Relaxed structures from a DFT study of a free-standing (001) film of 16 cation layers cut from rutile (P42/mnm) GeO2; bare

They can include metastable forms, forms that only their symmetry keeps from distorting, and reference structures, such as a clean host or a free molecule. Many lattices were held, and may come from another functional. Learned potentials proposed many of the starting structures, and made any amorphous part.

A film (16 Ge and 32 O atoms), relaxed in r2SCAN+rVV10:
48
Lattice="4.4042 0 0 0 4.4042 0 0 0 35.9" pbc="T T F"
O 1.232 1.237 7.01
O 3.163 3.168 7.01
Ge 4.4 0 7.374
Ge 2.198 2.202 8.432
O 3.509 0.891 8.656
O 0.887 3.514 8.656
O 1.337 1.343 10.004
O 3.058 3.064 10.004
Ge 4.4 0.001 10.116
Ge 2.198 2.204 11.435
O 3.541 0.862 11.502
O 0.856 3.547 11.502
Ge 4.401 0.003 12.942
O 1.343 1.35 12.906
O 3.053 3.061 12.905
Ge 2.199 2.206 14.342
O 3.544 0.861 14.363
O 0.853 3.552 14.363
Ge 4.401 0.005 15.802
O 1.343 1.352 15.789
O 3.054 3.063 15.789
O 3.545 0.863 17.234
Ge 2.199 2.208 17.225
O 0.853 3.555 17.235
Ge 4.402 0.007 18.675
O 1.343 1.354 18.665
O 3.055 3.066 18.665
O 3.546 0.865 20.111
Ge 2.199 2.211 20.097
O 0.853 3.558 20.111
O 1.343 1.356 21.537
O 3.055 3.07 21.536
Ge 4.401 0.011 21.558
O 3.546 0.868 22.994
Ge 2.2 2.214 22.957
O 0.852 3.561 22.994
O 1.34 1.356 24.398
O 3.059 3.076 24.398
Ge 4.402 0.014 24.465
Ge 2.2 2.217 25.785
O 3.541 0.876 25.896
O 0.858 3.558 25.896
O 1.308 1.327 27.244
O 3.09 3.109 27.244
Ge 4.402 0.015 27.467
Ge 2.2 2.218 28.526
O 3.437 0.981 28.89
O 0.962 3.455 28.889
